Computed properties of Na2ThBr6 (P-31m)

Na2ThBr6 was derived from Li2ThBr6 (P-31m; itself a constructed crystal) by replacing Li by Na.

The geometry is from r2SCAN+D3(BJ) (our DFT code, 500 eV cutoff) under symmetry constraints. Values from the hybrid HSE06+D3(BJ) (our DFT code) and rVV10 (our DFT code) follow a separate relaxation.

Computing times, on virtual CPUs of a shared AMD EPYC server
Method | k-points | One run
r2SCAN+D3(BJ) (our DFT code) | 4×4×4 | 27 s on 1 CPU
rVV10 (our DFT code) | 4×4×4 | 22 s on 1 CPU
SCAN (VASP) | 4×4×4 | not given
DD-RSH-CAM (VASP) | 2×2×2 | not given
HSE06+D3(BJ) (our DFT code) | 3×3×3 | 48 s on 1 CPU
One run is the wall time to compute the 9-atom cell from scratch, at fixed geometry with those k-points, plus any analysis of its bands, orbitals and charges, which differs between methods. One run of DD-RSH-CAM (VASP) leaves out the run for its permittivity. Semilocal runs correct the energies, forces and stresses of HSE06+D3(BJ) (our DFT code) for a coarse k-mesh, and a single run's time leaves them out.

Spin-orbit coupling is left out of the properties listed below, though the crystal holds Th. The formation energy's elemental references include the Br2 molecule. HSE06+D3(BJ) (our DFT code): In tests on layered crystals, this functional made a layer's own lattice about 1% too small, and put the layers about 3% too close. The HSE06+D3(BJ) k-mesh is coarse, which can put its gap about 0.05 eV off.

{"space_group": "P-31m (No. 162)", "abc_angstrom": [7.334, 7.334, 6.371], "angles": [90, 90, 120], "sites": [["Na", "2c", 0.3333, 0.6667, 0], ["Br", "6k", 0, 0.3223, 0.2502], ["Th", "1a", 0, 0, 0]]}

Na has 6 Br at 2.95 Å; Th has 6 Br at 2.85 Å.

Property | r2SCAN+D3(BJ) | HSE06+D3(BJ) | rVV10
Band gap (eV) | 4.43 | 5.44 | 3.74
Formation energy (eV/atom) | −2.090 | n/a | −1.943
Volume per atom (Å³) | 32.98 | 31.43 | 32.78
Bulk modulus (GPa) | n/a | 14 | 14
Harmonic-mean hole mass (m_e) | 1.35 | 1.05 | 1.07
Shear modulus (GPa) | n/a | 7 | 6

In r2SCAN+D3(BJ) the valence edge is mainly Br p; the conduction edge is mainly Th f. BEEF-vdW in the program VASP disagrees on the volume per atom, giving 36.44 Å³. The hybrid DD-RSH-CAM in the program VASP disagrees on the band gap, giving 6.97 eV.

At 0 K, r2SCAN+D3(BJ) finds no imaginary vibration at the zone centre.